Relaxed crystal structures

Y4SeS3 (P63/mmc), relaxed in r2SCAN:
{"group": "P6_3/mmc", "cell": {"a": 3.913, "c": 26.396}, "sites": [["Y", "4e", 0, 0, 0.1785], ["Y", "4f", "1/3", "2/3", 0.0637], ["Se", "2c", "1/3", "2/3", 0.25], ["S", "2a", 0, 0, 0], ["S", "4f", "1/3", "2/3", 0.6211]]}

Y5GaSe5 (C2/m), relaxed in r2SCAN:
{"group": "C2/m", "cell": {"a": 13.063, "b": 5.775, "c": 8.184, "beta": 108.4}, "sites": [["Y", "2a", 0, 0, 0], ["Y", "4i", 0.3382, 0, 0.6695], ["Y", "4i", 0.3418, 0, 0.1713], ["Ga", "2b", 0, 0.5, 0], ["Se", "2d", 0, 0.5, 0.5], ["Se", "4i", 0.1714, 0, 0.8388], ["Se", "4i", 0.1741, 0, 0.3339]]}

Y5GaSe4 (I4/m), relaxed in r2SCAN:
{"group": "I4/m", "cell": {"a": 9.196, "c": 5.784}, "sites": [["Ga", "2a", 0, 0, 0], ["Y", "2b", 0, 0, 0.5], ["Y", "8h", 0.2913, 0.9029, 0], ["Se", "8h", 0.4029, 0.1974, 0]]}

Y7Pt2Se2 (Imm2), relaxed in r2SCAN:
{"group": "Imm2", "cell": {"a": 3.912, "b": 15.272, "c": 9.432}, "sites": [["Y", "2a", 0, 0, 0], ["Y", "4d", 0, 0.1219, 0.3999], ["Y", "4d", 0, 0.3164, 0.6095], ["Y", "4d", 0, 0.3651, 0.2506], ["Pt", "4d", 0, 0.2398, 0.9083], ["Se", "2a", 0, 0, 0.6476], ["Se", "2b", 0, 0.5, 0.7474]]}

Y5CuS4 (C2/m), relaxed in r2SCAN:
{"group": "C2/m", "cell": {"a": 13.198, "b": 3.886, "c": 9.735, "beta": 119.97}, "sites": [["Y", "2a", 0, 0, 0], ["Y", "4i", 0.1957, 0, 0.7947], ["Y", "4i", 0.4001, 0, 0.5996], ["Cu", "2c", 0, 0, 0.5], ["S", "4i", 0.1979, 0, 0.2965], ["S", "4i", 0.3971, 0, 0.092]]}

Y4AgSe3 (Cmmm), relaxed in r2SCAN:
{"group": "Cmmm", "cell": {"a": 8.353, "b": 11.659, "c": 4.038}, "sites": [["Ag", "2a", 0, 0, 0], ["Y", "4h", 0.2487, 0, 0.5], ["Y", "4i", 0, 0.2498, 0], ["Se", "2b", 0.5, 0, 0], ["Se", "4f", 0.25, 0.25, 0.5]]}

Y4AgSe3 (R-3m), relaxed in r2SCAN:
{"group": "R-3m", "cell": {"a": 4.04, "c": 41.748}, "sites": [["Ag", "3a", 0, 0, 0], ["Y", "6c", 0, 0, 0.1254], ["Y", "6c", 0, 0, 0.3774], ["Se", "6c", 0, 0, 0.2475], ["Se", "3b", 0, 0, 0.5]]}

Y4AgS2 (R-3m), relaxed in r2SCAN:
{"group": "R-3m", "cell": {"a": 3.851, "c": 40.471}, "sites": [["Ag", "3a", 0, 0, 0], ["Y", "6c", 0, 0, 0.1297], ["Y", "6c", 0, 0, 0.3831], ["S", "6c", 0, 0, 0.2435]]}

Y5GaSe5 (C2/m), relaxed in r2SCANh:
{"group": "C2/m", "cell": {"a": 13.072, "b": 5.775, "c": 8.188, "beta": 108.4}, "sites": [["Y", "2a", 0, 0, 0], ["Y", "4i", 0.3387, 0, 0.6703], ["Y", "4i", 0.3424, 0, 0.1709], ["Ga", "2b", 0, 0.5, 0], ["Se", "2d", 0, 0.5, 0.5], ["Se", "4i", 0.1718, 0, 0.8394], ["Se", "4i", 0.175, 0, 0.3339]]}
